Relaxed structures: R-3m Ba2PCl(0001) on I-42d CuAlS2(103)

8 cells of Ba2PCl(0001) on 3 of CuAlS2(103), with [4-510] along [3-3-1]; the film is strained by +2.1% and −1.6% in the plane and +0.0% along its normal. The learned potential PET-MAD placed the film on the substrate, for up to three pairs of terminations. DFT then relaxed up to 6 Å on each side of the interface, with the rest of the substrate held and the rest of the film rigid, and the same atoms of each slab alone.

The interface (42 Al, 48 Ba, 24 Cl, 42 Cu, 24 P and 84 S atoms), relaxed in r2SCAN+rVV10:
264
Lattice="-7.9158 -9.4837 0 7.9158 -9.4837 0 0 0 56" pbc="T T F"
S 0.997 -15.179 6.668
S -1.641 -5.696 6.668
S 3.636 -5.695 6.668
S -6.669 -9.292 7.238
S -1.392 -9.292 7.238
S 3.885 -9.292 7.238
Cu -2.786 -13.863 7.356
Cu 2.492 -13.863 7.356
Cu -0.147 -4.379 7.356
Cu -5.72 -7.294 7.727
Cu -0.443 -7.294 7.727
Cu 4.835 -7.294 7.727
S -1.225 -12.897 8.429
S 4.052 -12.897 8.429
Al -5.739 -10.797 8.414
Al -0.462 -10.797 8.414
Al 4.815 -10.797 8.414
S 1.413 -3.413 8.429
Al 0.069 -14.805 8.627
Al -2.57 -5.321 8.627
Al 2.708 -5.321 8.627
S -1.293 -16.593 9.096
S -3.931 -7.11 9.096
S 1.346 -7.11 9.096
Cu 0.268 -18.447 9.252
Cu -2.371 -8.963 9.252
Cu 2.906 -8.963 9.252
S -3.99 -10.672 9.803
S 1.287 -10.672 9.803
S 6.564 -10.672 9.803
Cu -2.698 -12.546 10.182
Cu 2.58 -12.546 10.182
Cu -0.059 -3.062 10.182
S 1.298 -14.417 10.525
S -1.341 -4.933 10.525
S 3.937 -4.933 10.525
Al -5.259 -6.71 10.873
Al 0.018 -6.71 10.873
Al 5.296 -6.71 10.873
S -6.582 -8.526 11.252
S -1.305 -8.526 11.252
S 3.972 -8.526 11.252
Al -5.272 -10.326 11.642
Al 0.005 -10.326 11.642
Al 5.282 -10.326 11.642
S -1.319 -12.129 12.005
S 3.958 -12.129 12.005
S 1.319 -2.645 12.005
Cu 0 -13.978 12.349
Cu -2.639 -4.494 12.349
Cu 2.639 -4.494 12.349
S -1.354 -15.798 12.713
S -3.993 -6.315 12.713
S 1.284 -6.315 12.713
Cu 0 -17.619 13.076
Cu -2.639 -8.135 13.076
Cu 2.639 -8.135 13.076
S -3.958 -9.984 13.42
S 1.319 -9.984 13.42
S 6.596 -9.984 13.42
Al -2.639 -11.776 13.803
Al 2.639 -11.776 13.803
Al 0 -2.292 13.803
S -3.923 -13.596 14.166
S 1.354 -13.596 14.166
S -1.284 -4.112 14.166
Al -2.639 -15.416 14.529
Al 2.639 -15.416 14.529
Al 0 -5.933 14.529
S 1.319 -17.208 14.912
S -1.319 -7.724 14.912
S 3.958 -7.724 14.912
Cu -5.277 -9.573 15.256
Cu 0 -9.573 15.256
Cu 5.277 -9.573 15.256
S -1.354 -11.394 15.619
S 3.923 -11.394 15.619
S 1.284 -1.91 15.619
Cu 0 -13.214 15.982
Cu -2.639 -3.73 15.982
Cu 2.639 -3.73 15.982
S -1.319 -15.063 16.327
S -3.958 -5.58 16.327
S 1.319 -5.58 16.327
Al 0 -16.855 16.709
Al -2.639 -7.371 16.709
Al 2.639 -7.371 16.709
S -3.923 -9.191 17.072
S 1.354 -9.191 17.072
S 6.631 -9.191 17.072
Al -2.639 -11.012 17.436
Al 2.639 -11.012 17.436
Al 0 -1.528 17.436
S -3.958 -12.803 17.818
S 1.319 -12.803 17.818
S -1.319 -3.319 17.818
Cu -2.639 -14.652 18.162
Cu 2.639 -14.652 18.162
Cu 0 -5.169 18.162
S 1.285 -16.473 18.526
S -1.354 -6.989 18.526
S 3.923 -6.989 18.526
Cu -5.277 -8.809 18.889
Cu 0 -8.809 18.889
Cu 5.277 -8.809 18.889
S -6.596 -10.659 19.233
S -1.319 -10.659 19.233
S 3.958 -10.659 19.233
Al -5.277 -12.45 19.616
Al 0 -12.45 19.616
Al 5.277 -12.45 19.616
S -1.284 -14.27 19.979
S -3.923 -4.787 19.979
S 1.354 -4.787 19.979
Al 0 -16.091 20.342
Al -2.639 -6.607 20.342
Al 2.639 -6.607 20.342
S -3.958 -8.398 20.724
S 1.319 -8.398 20.724
S 6.596 -8.398 20.724
Cu -2.623 -10.238 21.083
Cu 2.653 -10.242 21.084
Cu -0.016 -0.785 21.057
S 1.283 -12.047 21.44
S -1.354 -2.6 21.438
S -4.02 -12.036 21.459
Cu 2.632 -13.868 21.79
Cu -0.006 -4.428 21.802
Cu -2.628 -13.829 21.893
S 1.324 -15.729 22.134
S -1.341 -6.258 22.173
S 3.972 -6.245 22.152
Al -5.295 -8.06 22.507
Al 5.285 -8.074 22.476
Al 0.012 -8.033 22.519
S 4.003 -9.876 22.904
S -6.654 -9.83 22.905
S -1.303 -9.824 22.916
Al 5.307 -11.711 23.297
Al -5.348 -11.606 23.274
Al 0.086 -11.55 23.308
S -1.165 -13.461 23.613
S 3.982 -13.524 23.604
S 1.36 -4.032 23.613
Cu 0.09 -15.337 24.021
Cu -2.642 -5.906 24.076
Cu 2.775 -5.805 24.108
S -1.365 -17.108 24.259
S -4.074 -7.709 24.339
S 1.348 -7.671 24.317
Al -3.103 -13.309 24.632
Cu 7.885 -9.517 24.799
Cu -2.585 -9.444 24.842
Cu 2.916 -9.361 24.919
S -3.981 -11.349 25.042
S 1.391 -11.222 25.101
S -1.331 -1.918 25.094
Al 2.613 -13.075 25.325
Al -0.071 -3.738 25.346
Al 4.715 -7.481 25.495
S 1.274 -14.785 25.907
S -1.292 -5.544 25.903
Al -0.166 -7.518 26.007
Al -5.613 -7.315 25.974
S 4.076 -5.397 26.036
S -1.33 -9.223 26.714
S -7.062 -8.751 26.736
S 4.286 -9.113 26.784
Cl 3.797 -12.608 27.125
Cl 1.104 -3.11 27.119
Cl -4.074 -7.073 27.555
Cl 1.28 -7.157 27.666
Ba -1.436 -16.899 29.046
Ba -1.437 -11.822 29.131
Ba -1.486 -2.525 29.119
Ba 2.454 -9.694 29.232
Ba -5.366 -9.57 29.229
Ba 2.502 -14.425 29.349
Ba 2.557 -4.887 29.282
Ba -1.503 -7.26 29.352
P -0.261 -14.364 30.73
P -4.048 -11.969 30.845
P 7.741 -9.654 30.846
P 3.831 -7.324 30.887
P -0.144 -4.833 30.914
P 3.807 -12.03 30.97
P -0.186 -9.657 30.985
P -4.142 -7.262 31.164
Ba -2.811 -14.396 32.512
Ba 1.159 -2.49 32.549
Ba 1.053 -16.747 32.577
Ba 1.111 -12.047 32.581
Ba 5.097 -9.66 32.575
Ba 1.16 -7.262 32.586
Ba -2.83 -9.642 32.676
Ba -2.791 -4.869 32.662
Cl -1.525 -16.751 34.631
Cl 2.433 -14.38 34.631
Cl -1.525 -12.009 34.631
Cl -5.483 -9.638 34.631
Cl 2.433 -9.638 34.631
Cl -1.525 -7.267 34.631
Cl 2.433 -4.896 34.631
Cl -1.525 -2.525 34.631
Ba -0.19 -14.378 36.672
Ba -4.148 -12.007 36.672
Ba 3.768 -12.007 36.672
Ba -0.19 -9.636 36.672
Ba 7.726 -9.636 36.672
Ba -4.148 -7.266 36.672
Ba 3.768 -7.265 36.672
Ba -0.19 -4.894 36.672
P 1.116 -16.749 38.353
P -2.842 -14.378 38.353
P 1.116 -12.007 38.353
P -2.842 -9.636 38.353
P 5.073 -9.636 38.353
P 1.116 -7.265 38.353
P -2.842 -4.894 38.353
P 1.116 -2.523 38.353
Ba -1.538 -16.75 40.036
Ba 2.42 -14.379 40.036
Ba -1.538 -12.008 40.036
Ba -5.496 -9.637 40.036
Ba 2.42 -9.637 40.036
Ba -1.538 -7.266 40.036
Ba 2.42 -4.895 40.036
Ba -1.538 -2.524 40.036
Cl -0.206 -14.38 42.073
Cl -4.164 -12.009 42.073
Cl 3.752 -12.009 42.073
Cl -0.206 -9.638 42.073
Cl 7.71 -9.638 42.073
Cl -4.164 -7.267 42.073
Cl 3.752 -7.267 42.073
Cl -0.206 -4.896 42.073
Ba -2.904 -14.381 44.141
Ba -2.904 -9.639 44.141
Ba 5.012 -9.639 44.141
Ba -2.904 -4.897 44.141
Ba 1.154 -16.754 44.175
Ba 1.154 -12.012 44.175
Ba 1.154 -7.27 44.175
Ba 1.154 -2.529 44.175
P -1.554 -16.752 45.776
P -1.554 -12.01 45.776
P -1.554 -7.268 45.776
P -1.554 -2.527 45.776
P 2.392 -14.381 45.873
P -5.524 -9.639 45.873
P 2.392 -9.639 45.873
P 2.392 -4.898 45.873
Ba -0.375 -14.384 47.439
Ba -0.375 -9.642 47.439
Ba 7.541 -9.642 47.439
Ba -0.375 -4.9 47.439
Ba -4.093 -12.011 47.6
Ba 3.823 -12.011 47.6
Ba -4.093 -7.269 47.6
Ba 3.823 -7.269 47.6
Cl -2.853 -14.38 49.311
Cl -2.853 -9.638 49.311
Cl 5.062 -9.638 49.311
Cl -2.853 -4.896 49.311

The strained slab of R-3m Ba2PCl(0001) alone (48 Ba, 24 Cl and 24 P atoms), relaxed in r2SCAN+rVV10:
96
Lattice="-7.9158 -9.4837 0 7.9158 -9.4837 0 0 0 35.84" pbc="T T F"
Cl 1.151 -16.76 7.01
Cl 1.151 -12.018 7.01
Cl 1.151 -7.276 7.01
Cl 1.151 -2.534 7.01
Ba 2.386 -14.389 8.687
Ba -5.53 -9.648 8.687
Ba 2.386 -9.648 8.687
Ba 2.386 -4.906 8.687
Ba -1.345 -16.76 8.845
Ba -1.345 -12.018 8.845
Ba -1.346 -7.276 8.845
Ba -1.346 -2.535 8.845
P -4.101 -12.018 10.412
P 3.815 -12.018 10.412
P -4.101 -7.276 10.412
P 3.815 -7.276 10.412
P -0.16 -14.389 10.513
P -0.16 -9.647 10.513
P 7.756 -9.647 10.513
P -0.16 -4.905 10.513
Ba -2.858 -14.389 12.123
Ba -2.858 -9.648 12.123
Ba 5.058 -9.648 12.123
Ba -2.858 -4.906 12.123
Ba 1.182 -16.76 12.164
Ba 1.182 -12.018 12.164
Ba 1.182 -7.276 12.164
Ba 1.182 -2.534 12.164
Cl -1.508 -16.76 14.196
Cl 2.45 -14.389 14.196
Cl -1.508 -12.018 14.196
Cl -5.466 -9.647 14.196
Cl 2.45 -9.647 14.196
Cl -1.508 -7.276 14.196
Cl 2.45 -4.905 14.196
Cl -1.508 -2.535 14.196
Ba -0.172 -14.388 16.237
Ba -4.13 -12.017 16.237
Ba 3.785 -12.017 16.237
Ba -0.172 -9.646 16.237
Ba 7.743 -9.646 16.237
Ba -4.13 -7.275 16.237
Ba 3.785 -7.275 16.237
Ba -0.173 -4.904 16.237
P 1.133 -16.758 17.917
P -2.825 -14.387 17.917
P 1.133 -12.017 17.917
P -2.825 -9.646 17.917
P 5.091 -9.645 17.917
P 1.133 -7.275 17.917
P -2.825 -4.904 17.917
P 1.133 -2.533 17.917
Ba -1.52 -16.759 19.6
Ba 2.437 -14.388 19.6
Ba -1.52 -12.017 19.6
Ba -5.478 -9.646 19.6
Ba 2.437 -9.646 19.6
Ba -1.52 -7.275 19.6
Ba 2.437 -4.904 19.6
Ba -1.52 -2.533 19.6
Cl -0.188 -14.389 21.637
Cl -4.146 -12.018 21.637
Cl 3.769 -12.018 21.637
Cl -0.188 -9.647 21.637
Cl 7.727 -9.647 21.637
Cl -4.146 -7.276 21.637
Cl 3.769 -7.276 21.637
Cl -0.188 -4.905 21.637
Ba 1.172 -16.764 23.739
Ba -2.886 -14.391 23.705
Ba 1.172 -12.022 23.739
Ba -2.886 -9.649 23.705
Ba 5.029 -9.649 23.705
Ba 1.172 -7.28 23.739
Ba -2.886 -4.907 23.705
Ba 1.172 -2.538 23.739
P -1.536 -16.762 25.341
P -1.536 -12.02 25.341
P -1.536 -7.278 25.341
P -1.536 -2.536 25.341
P 2.409 -14.391 25.437
P -5.506 -9.649 25.437
P 2.409 -9.649 25.437
P 2.409 -4.907 25.437
Ba -0.357 -14.393 27.004
Ba -0.358 -9.651 27.004
Ba 7.558 -9.651 27.004
Ba -0.357 -4.909 27.004
Ba -4.075 -12.02 27.165
Ba 3.841 -12.02 27.165
Ba -4.075 -7.278 27.165
Ba 3.84 -7.278 27.165
Cl -2.836 -14.389 28.875
Cl -2.836 -9.648 28.875
Cl 5.08 -9.647 28.875
Cl -2.836 -4.906 28.875

The interface (42 Al, 48 Ba, 24 Cl, 42 Cu, 24 P and 84 S atoms), relaxed in r2SCAN+rVV10:
264
Lattice="-7.9158 -9.4837 0 7.9158 -9.4837 0 0 0 56" pbc="T T F"
S -1.373 -13.689 6.603
S 3.904 -13.689 6.603
S 1.265 -4.205 6.603
S -1.259 -17.351 7.397
S -3.897 -7.867 7.397
S 1.38 -7.867 7.397
Al -0.472 -15.252 7.658
Al -3.111 -5.768 7.658
Al 2.167 -5.768 7.658
S -3.905 -11.455 8.403
S 1.372 -11.455 8.403
S -1.267 -1.971 8.403
Cu -2.361 -13.44 8.566
Cu 2.916 -13.44 8.566
Al -3.02 -9.471 8.611
Al 2.257 -9.471 8.611
Al 7.534 -9.471 8.611
Cu 0.278 -3.957 8.566
S 1.291 -15.138 9.078
S -1.348 -5.654 9.078
S 3.929 -5.654 9.078
Cu -5.079 -7.459 9.324
Cu 0.198 -7.459 9.324
Cu 5.476 -7.459 9.324
S -6.469 -9.258 9.836
S -1.192 -9.258 9.836
S 4.085 -9.258 9.836
Al -5.267 -11.192 10.142
Al 0.01 -11.192 10.142
Al 5.287 -11.192 10.142
S -1.313 -12.962 10.557
S 3.965 -12.962 10.557
S 1.326 -3.478 10.557
Al 0.04 -14.743 10.903
Al -2.599 -5.259 10.903
Al 2.678 -5.259 10.903
S -1.304 -16.529 11.286
S -3.943 -7.045 11.286
S 1.334 -7.045 11.286
Cu -0.015 -18.416 11.567
Cu -2.654 -8.932 11.567
Cu 2.624 -8.932 11.567
S -3.999 -10.737 11.995
S 1.278 -10.737 11.995
S 6.555 -10.737 11.995
Cu -2.639 -12.54 12.363
Cu 2.639 -12.54 12.363
Cu 0 -3.056 12.363
S 1.319 -14.389 12.707
S -1.319 -4.905 12.707
S 3.958 -4.905 12.707
Al -5.277 -6.697 13.089
Al 0 -6.697 13.089
Al 5.277 -6.697 13.089
S -6.562 -8.517 13.452
S -1.284 -8.517 13.452
S 3.993 -8.517 13.452
Al -5.277 -10.337 13.816
Al 0 -10.337 13.816
Al 5.277 -10.337 13.816
S -1.319 -12.129 14.198
S 3.958 -12.129 14.198
S 1.319 -2.645 14.198
Cu 0 -13.978 14.542
Cu -2.639 -4.494 14.542
Cu 2.639 -4.494 14.542
S -1.354 -15.798 14.906
S -3.993 -6.315 14.906
S 1.284 -6.315 14.906
Cu 0 -17.619 15.269
Cu -2.639 -8.135 15.269
Cu 2.639 -8.135 15.269
S -3.958 -9.984 15.613
S 1.319 -9.984 15.613
S 6.596 -9.984 15.613
Al -2.639 -11.776 15.996
Al 2.639 -11.776 15.996
Al 0 -2.292 15.996
S -3.923 -13.596 16.359
S 1.354 -13.596 16.359
S -1.284 -4.112 16.359
Al -2.639 -15.416 16.722
Al 2.639 -15.416 16.722
Al 0 -5.933 16.722
S 1.319 -17.208 17.105
S -1.319 -7.724 17.105
S 3.958 -7.724 17.105
Cu -5.277 -9.573 17.449
Cu 0 -9.573 17.449
Cu 5.277 -9.573 17.449
S -1.354 -11.394 17.812
S 3.923 -11.394 17.812
S 1.284 -1.91 17.812
Cu 0 -13.214 18.175
Cu -2.639 -3.73 18.175
Cu 2.639 -3.73 18.175
S -1.319 -15.063 18.52
S -3.958 -5.58 18.52
S 1.319 -5.58 18.52
Al 0 -16.855 18.902
Al -2.639 -7.371 18.902
Al 2.639 -7.371 18.902
S -3.923 -9.191 19.265
S 1.354 -9.191 19.265
S 6.631 -9.191 19.265
Al -2.639 -11.012 19.629
Al 2.639 -11.012 19.629
Al 0 -1.528 19.629
S -3.958 -12.803 20.011
S 1.319 -12.803 20.011
S -1.319 -3.319 20.011
Cu -2.639 -14.652 20.355
Cu 2.639 -14.652 20.355
Cu 0 -5.169 20.355
S 1.285 -16.473 20.719
S -1.354 -6.989 20.719
S 3.923 -6.989 20.719
Cu -5.277 -8.809 21.082
Cu 0 -8.809 21.082
Cu 5.277 -8.809 21.082
S -6.612 -10.656 21.44
S -1.314 -10.67 21.428
S 3.942 -10.644 21.45
Al -5.276 -12.454 21.818
Al 0.007 -12.473 21.821
Al 5.285 -12.436 21.776
S -1.304 -14.265 22.203
S -3.946 -4.752 22.193
S 1.329 -4.774 22.178
Al -2.639 -6.578 22.506
Al 2.631 -6.598 22.534
Al 0.022 -16.06 22.555
S -3.938 -8.376 22.87
S 1.302 -8.394 22.911
S 6.553 -8.336 22.938
Cu -2.709 -10.272 23.239
Cu 2.619 -10.253 23.337
Cu -0.056 -0.694 23.268
S -3.99 -12.131 23.644
S 1.334 -12.144 23.65
S -1.365 -2.582 23.619
Cu 0.206 -4.393 24.135
Cu -2.531 -13.91 24.156
Cu 2.89 -13.838 24.225
S 1.37 -15.698 24.341
S -1.299 -6.181 24.263
S 3.879 -6.203 24.35
Al -5.145 -7.961 24.741
Al -0.035 -8.016 24.724
Al 5.28 -7.92 24.785
Al 4.747 -11.898 24.893
S -1.173 -9.993 24.912
S -6.394 -9.866 24.922
S 4.001 -9.817 25.129
Al -5.377 -11.853 25.403
Al -0.094 -11.944 25.396
Cu -3.028 -5.78 25.616
Cu 2.196 -5.768 25.893
Cu -0.027 -18.42 26.007
Cu -0.263 -15.559 25.952
S -1.387 -13.539 26.08
Cu -2.828 -9.323 26.078
Cu 2.178 -9.201 26.105
S 1.065 -3.794 26.141
S 3.966 -13.373 26.257
S -3.959 -7.573 26.593
S 0.894 -7.524 26.659
S 6.295 -7.8 26.764
Cl -4.034 -11.244 27.087
Cl 1.153 -11.215 27.124
Cl 3.835 -5.736 27.666
Cl 1.223 -15.336 27.842
Ba -1.451 -5.964 29.126
Ba 6.452 -10.533 29.224
Ba -1.491 -15.272 29.331
Ba 2.536 -13.059 29.329
Ba -1.428 -10.681 29.268
Ba -5.448 -8.265 29.317
Ba 2.621 -8.087 29.369
Ba 2.522 -3.598 29.363
P -0.243 -3.53 30.819
P 3.854 -10.59 30.905
P -0.159 -8.242 30.878
P -0.201 -17.777 30.988
P -0.136 -12.926 31.033
P -4.088 -10.655 30.999
P -4.041 -5.939 30.972
P 3.787 -5.858 31.295
Ba 1.149 -15.38 32.636
Ba -6.789 -10.666 32.615
Ba 1.183 -10.571 32.624
Ba -2.792 -8.288 32.636
Ba -2.814 -3.521 32.6
Ba 5.117 -8.25 32.736
Ba 1.063 -5.868 32.67
Ba -2.794 -12.966 32.754
Cl -1.514 -15.365 34.698
Cl 2.444 -12.994 34.698
Cl -1.514 -10.623 34.698
Cl 6.402 -10.623 34.698
Cl -5.472 -8.252 34.698
Cl 2.444 -8.252 34.698
Cl -1.514 -5.881 34.698
Cl 2.444 -3.51 34.698
Ba -0.179 -17.734 36.739
Ba -0.179 -12.992 36.739
Ba -4.137 -10.621 36.739
Ba 3.779 -10.621 36.739
Ba -0.179 -8.251 36.739
Ba -4.137 -5.88 36.739
Ba 3.779 -5.88 36.739
Ba -0.179 -3.509 36.739
P 1.127 -15.363 38.42
P -2.831 -12.992 38.42
P -6.789 -10.621 38.42
P 1.127 -10.621 38.42
P -2.831 -8.25 38.42
P 5.085 -8.25 38.42
P 1.127 -5.879 38.42
P -2.831 -3.508 38.42
Ba -1.527 -15.364 40.103
Ba 2.431 -12.993 40.103
Ba -1.527 -10.622 40.103
Ba 6.389 -10.622 40.103
Ba -5.485 -8.251 40.103
Ba 2.431 -8.251 40.103
Ba -1.527 -5.88 40.103
Ba 2.431 -3.509 40.103
Cl -0.195 -17.736 42.14
Cl -0.195 -12.994 42.14
Cl -4.153 -10.623 42.14
Cl 3.763 -10.623 42.14
Cl -0.195 -8.252 42.14
Cl -4.153 -5.881 42.14
Cl 3.763 -5.881 42.14
Cl -0.195 -3.51 42.14
Ba 1.165 -15.368 44.242
Ba -2.893 -12.995 44.207
Ba -6.751 -10.626 44.242
Ba 1.165 -10.626 44.242
Ba -2.893 -8.254 44.207
Ba 5.023 -8.254 44.207
Ba 1.165 -5.884 44.242
Ba -2.893 -3.512 44.207
P -1.543 -15.366 45.843
P -1.543 -10.624 45.843
P 6.373 -10.624 45.843
P -1.543 -5.882 45.843
P 2.403 -12.995 45.94
P -5.513 -8.254 45.94
P 2.403 -8.254 45.94
P 2.403 -3.512 45.94
Ba -0.364 -17.74 47.506
Ba -0.364 -12.998 47.506
Ba -0.364 -8.256 47.506
Ba -0.364 -3.514 47.506
Ba -4.082 -10.625 47.667
Ba 3.834 -10.625 47.667
Ba -4.082 -5.883 47.667
Ba 3.834 -5.883 47.667
Cl -2.842 -12.994 49.378
Cl -2.842 -8.252 49.378
Cl 5.073 -8.252 49.378
Cl -2.842 -3.51 49.378
